Relaxed point defects in Ca2Pd2Si (Fdd2)

Each is one defect in a periodic cell, named by the atoms that it adds and removes. Nearby atoms may have rearranged, and its site needn't be the most stable one. Unless it was free, the lattice is the bulk crystal's, which may come from another functional.

One Ca vacancy (Ca23Pd24Si12), relaxed in LDA:
59
Lattice="-9.6815 0 0 0 -7.4359 -8.2403 0 -7.4359 8.2403" pbc="T T T"
Ca -6.575 -6.625 -6.953
Ca -3.252 -8.085 -6.842
Si -0.048 -7.457 -6.694
Pd -0.879 -9.359 -5.465
Pd -8.814 -5.557 -5.505
Pd -3.284 -9.264 -4.124
Ca -8.085 -8.149 -4.116
Ca -1.601 -6.746 -4.101
Pd -6.372 -5.654 -4.135
Si -4.828 -7.455 -3.97
Pd -5.723 -9.346 -2.753
Pd -3.957 -5.547 -2.756
Ca -8.886 -4.426 -2.753
Ca -4.034 -11.839 -2.723
Ca -5.636 -3.029 -2.726
Si -7.289 -11.149 -2.638
Ca -0.734 -10.591 -2.594
Si -2.427 -3.707 -2.598
Pd -6.366 -13.07 -1.483
Pd -8.144 -9.219 -1.418
Ca -3.258 -8.175 -1.359
Ca -6.454 -6.739 -1.376
Pd -1.552 -5.604 -1.379
Pd -3.276 -1.792 -1.382
Si -0.004 -7.415 -1.225
Pd -3.982 -12.971 -0.02
Ca -5.877 -10.571 0.043
Pd -0.931 -9.289 -0.028
Pd -8.808 -5.513 -0.013
Ca -4.023 -4.404 0.014
Ca -0.817 -2.99 0.018
Pd -5.715 -1.869 -0.006
Si -2.454 -11.154 0.129
Si -7.261 -3.695 0.141
Pd -3.349 -9.286 1.341
Pd -6.379 -5.601 1.346
Pd -8.143 -1.789 1.346
Pd -1.538 -13.031 1.356
Ca -8.08 -8.092 1.363
Ca -1.627 -6.745 1.371
Si -4.85 -7.437 1.506
Ca -0.688 -10.512 2.591
Pd -5.733 -9.345 2.716
Pd -3.965 -5.542 2.734
Ca -4.003 -11.855 2.755
Ca -8.864 -4.41 2.762
Ca -5.655 -3.001 2.755
Si -2.414 -3.734 2.927
Si -7.239 -11.187 2.958
Pd -8.133 -9.267 4.089
Ca -3.198 -8.164 4.113
Ca -6.429 -6.748 4.102
Pd -1.543 -5.644 4.106
Si -9.676 -7.453 4.218
Pd -0.871 -9.348 5.446
Pd -8.76 -5.587 5.431
Ca -8.064 -8.163 6.836
Ca -1.502 -6.672 6.914
Si -4.827 -7.433 6.997
